Relaxed structures: In(101) on SrMoO4(112) (scheelite structure)

The metal film is strained to fit the substrate, and the learned potential PET-MAD placed it. DFT then relaxed the substrate's upper half and the film's two nearest planes, with the rest of the film rigid.

The strained film alone (48 In atoms), relaxed in r2SCAN+rVV10:
48
Lattice="-7.6151 7.0613 0 -7.6151 -7.0613 0 0 0 31.3314" pbc="T T F"
In -5.42 0.17 16.237
In -2.414 0.812 16.602
In -3.229 -2.144 17.373
In -12.161 -1.009 17.501
In -5.197 2.983 17.476
In -7.713 5.77 17.514
In -9.745 -3.263 17.634
In -8.907 -0.246 17.56
In -11.639 2.002 17.608
In -8.347 2.734 17.575
In -7.202 -5.3 17.668
In -6.472 -2.314 17.653
In -4.275 0.227 19.263
In -1.309 0.671 20.081
In -7.17 -0.452 20.239
In -9.872 1.772 20.221
In -9.176 4.745 20.203
In -6.023 5.491 20.214
In -7.928 -3.446 20.312
In -4.679 -2.639 20.303
In -10.443 -1.179 20.25
In -13.11 1.404 20.32
In -6.655 2.494 20.26
In -3.536 2.944 20.327
In -9.262 -4.425 22.947
In -6.09 -3.836 22.947
In -11.801 -2.071 22.947
In -8.628 -1.482 22.947
In -5.455 -0.894 22.947
In -2.282 -0.305 22.947
In -14.339 0.283 22.947
In -11.166 0.871 22.947
In -7.993 1.46 22.947
In -4.82 2.048 22.947
In -10.532 3.814 22.947
In -7.359 4.402 22.947
In -7.544 -4.956 25.646
In -10.082 -2.602 25.646
In -6.909 -2.014 25.646
In -3.736 -1.425 25.646
In -12.62 -0.248 25.646
In -9.447 0.34 25.646
In -6.274 0.929 25.646
In -3.101 1.517 25.646
In -11.986 2.694 25.646
In -8.813 3.282 25.646
In -5.64 3.871 25.646
In -8.178 6.225 25.646

The substrate's slab alone (12 Mo, 48 O and 12 Sr atoms), relaxed in r2SCAN+rVV10:
72
Lattice="-7.6151 7.0613 0 -7.6151 -7.0613 0 0 0 31.3314" pbc="T T F"
O -9.287 -0.771 5.5
O -1.672 -0.771 5.5
O -8.986 -4.62 6.338
O -8.986 2.441 6.338
O -7.15 -2.454 6.569
O -7.15 4.608 6.569
O -6.095 -5.081 6.823
O -6.095 1.98 6.823
Mo -7.544 -4.057 7.159
Mo -9.571 -0.568 7.163
Mo -1.956 -0.568 7.163
Sr -11.322 2.868 7.239
Sr -3.707 2.868 7.239
Mo -7.544 3.004 7.159
Sr -13.449 -0.481 7.258
Sr -5.834 -0.481 7.258
O -11.066 0.44 7.301
O -3.451 0.44 7.301
O -10.024 -2.161 7.852
O -2.409 -2.161 7.852
O -8.104 0.089 7.988
O -0.489 0.089 7.988
O -5.301 -2.66 8.649
O -5.301 4.401 8.649
O -7.912 -4.037 8.914
O -7.912 3.024 8.914
O -12.864 0.282 9.538
O -5.249 0.282 9.538
O -11.057 2.499 9.691
O -3.442 2.499 9.691
O -9.989 -0.118 10.152
O -2.374 -0.118 10.152
Sr -7.615 -6.159 10.372
Sr -9.519 -2.629 10.372
Mo -5.711 -2.628 10.372
Mo -11.423 0.902 10.372
Sr -7.615 0.902 10.372
Mo -3.808 0.902 10.372
Sr -9.519 4.433 10.372
Mo -5.711 4.433 10.372
O -7.131 -1.6 10.598
O -7.131 5.461 10.598
O -6.075 -4.222 11.068
O -6.075 2.84 11.068
O -11.883 -2.009 11.204
O -4.268 -2.009 11.204
O -9.222 -4.749 11.831
O -9.222 2.312 11.831
O -11.832 0.934 12.095
O -4.216 0.934 12.095
O -9.023 -1.814 12.756
O -9.023 5.247 12.756
O -14.722 0.436 12.895
O -7.106 0.436 12.895
Sr -5.809 -4.592 13.512
O -6.063 -2.163 13.453
Sr -11.295 -1.246 13.484
Sr -3.68 -1.246 13.484
Sr -5.809 2.469 13.512
O -6.063 4.898 13.453
Mo -9.588 -4.73 13.586
Mo -7.559 -1.157 13.585
Mo -9.588 2.331 13.586
Mo -7.559 5.904 13.585
O -11.036 -3.705 13.923
O -11.036 3.356 13.923
O -9.982 0.728 14.176
O -2.367 0.728 14.176
O -8.147 -4.168 14.406
O -8.147 2.893 14.406
O -7.85 -0.954 15.246
O -7.85 6.108 15.246

The strained film alone (48 In atoms), relaxed in r2SCAN+rVV10:
48
Lattice="-7.6151 7.0613 0 -7.6151 -7.0613 0 0 0 31.3314" pbc="T T F"
In -7.097 -5.561 17.427
In -9.635 -3.207 17.427
In -6.462 -2.618 17.427
In -3.29 -2.03 17.427
In -12.174 -0.853 17.427
In -9.001 -0.265 17.427
In -5.828 0.324 17.427
In -2.655 0.912 17.427
In -11.539 2.089 17.427
In -8.366 2.678 17.427
In -5.193 3.266 17.427
In -7.732 5.62 17.427
In -7.973 -3.677 20.168
In -4.8 -3.088 20.168
In -10.511 -1.323 20.168
In -7.338 -0.735 20.168
In -4.165 -0.146 20.168
In -0.992 0.442 20.168
In -13.049 1.031 20.168
In -9.876 1.619 20.168
In -6.703 2.208 20.168
In -3.53 2.796 20.168
In -9.242 4.561 20.168
In -6.069 5.15 20.168
In -9.353 -4.743 22.905
In -6.18 -4.155 22.905
In -11.891 -2.389 22.905
In -8.718 -1.801 22.905
In -5.545 -1.212 22.905
In -2.372 -0.624 22.905
In -14.429 -0.036 22.905
In -11.256 0.553 22.905
In -8.084 1.141 22.905
In -4.911 1.73 22.905
In -10.622 3.495 22.905
In -7.449 4.083 22.905
In -7.634 -5.274 25.604
In -10.172 -2.921 25.604
In -6.999 -2.332 25.604
In -3.826 -1.744 25.604
In -12.711 -0.567 25.604
In -9.538 0.022 25.604
In -6.365 0.61 25.604
In -3.192 1.198 25.604
In -12.076 2.375 25.604
In -8.903 2.964 25.604
In -5.73 3.552 25.604
In -8.268 5.906 25.604
